Relaxed structures from a DFT study of gaseous Zn(NH2)2; name: diamidozinc

They can include metastable forms and fragments. An ion may have rearranged or come apart. Learned potentials proposed many of the starting structures.

The neutral form of Zn(NH2)2 (4 H, 2 N and 1 Zn atoms, singlet), relaxed in ωB97X-D3(BJ):
7
pbc="F F F"
Zn 0.014 0.051 0.008
N 0.703 0.19 -1.662
H 1.006 -0.642 -2.146
H 0.272 0.815 -2.327
N -0.635 0.049 1.699
H -1.363 -0.602 1.951
H 0.003 0.141 2.476

The cation of Zn(NH2)2 (4 H, 2 N and 1 Zn atoms, charge +1, doublet), relaxed in ωB97X-D3(BJ):
7
pbc="F F F"
Zn 0 0 -0.001
N 0.579 0.017 -1.705
H 1.182 0.729 -2.102
H 0.342 -0.681 -2.402
N -0.579 -0.017 1.705
H -0.342 0.681 2.402
H -1.183 -0.728 2.103

The anion of Zn(NH2)2 (4 H, 2 N and 1 Zn atoms, charge -1, doublet), relaxed in ωB97X-D3(BJ):
7
pbc="F F F"
Zn 0.006 -0.687 -0.032
N 0.81 0.176 -1.549
H 1.003 -0.465 -2.31
H 0.229 0.916 -1.939
N -0.81 0.021 1.558
H -0.996 -0.69 2.256
H -0.241 0.729 2.016
